Relaxed crystal structures

Na3TaO4 (I-43m), relaxed in HSE06:
{"group": "I-43m", "cell": {"a": 9.207}, "sites": [["Na", "24g", 0.3731, 0.3731, 0.1173], ["Ta", "8c", 0.131, 0.131, 0.131], ["O", "8c", 0.897, 0.897, 0.897], ["O", "24g", 0.1188, 0.1188, 0.3348]]}

Ge3Ta4O16 (I-43m), relaxed in HSE06:
{"group": "I-43m", "cell": {"a": 8.286}, "sites": [["Ge", "6b", 0, 0.5, 0.5], ["Ta", "8c", 0.1392, 0.1392, 0.1392], ["O", "8c", 0.8916, 0.8916, 0.8916], ["O", "24g", 0.1153, 0.1153, 0.3663]]}

GeTaO4F (P4/n), relaxed in HSE06:
{"group": "P4/n", "origin": 2, "cell": {"a": 6.483, "c": 4.617}, "sites": [["Ge", "2b", 0.25, 0.75, 0.5], ["Ta", "2c", 0.25, 0.25, 0.2028], ["F", "2c", 0.25, 0.25, 0.7946], ["O", "8g", 0.296, 0.5347, 0.2861]]}

Sn3Ta4O16 (I-43m), relaxed in HSE06:
{"group": "I-43m", "cell": {"a": 8.644}, "sites": [["Sn", "6b", 0, 0.5, 0.5], ["Ta", "8c", 0.1342, 0.1342, 0.1342], ["O", "8c", 0.8954, 0.8954, 0.8954], ["O", "24g", 0.1188, 0.1188, 0.3526]]}

Ta4Si3O16 (I-43m), relaxed in r2SCAN:
{"group": "I-43m", "cell": {"a": 8.082}, "sites": [["Si", "6b", 0, 0.5, 0.5], ["Ta", "8c", 0.1429, 0.1429, 0.1429], ["O", "8c", 0.8887, 0.8887, 0.8887], ["O", "24g", 0.1122, 0.1122, 0.375]]}
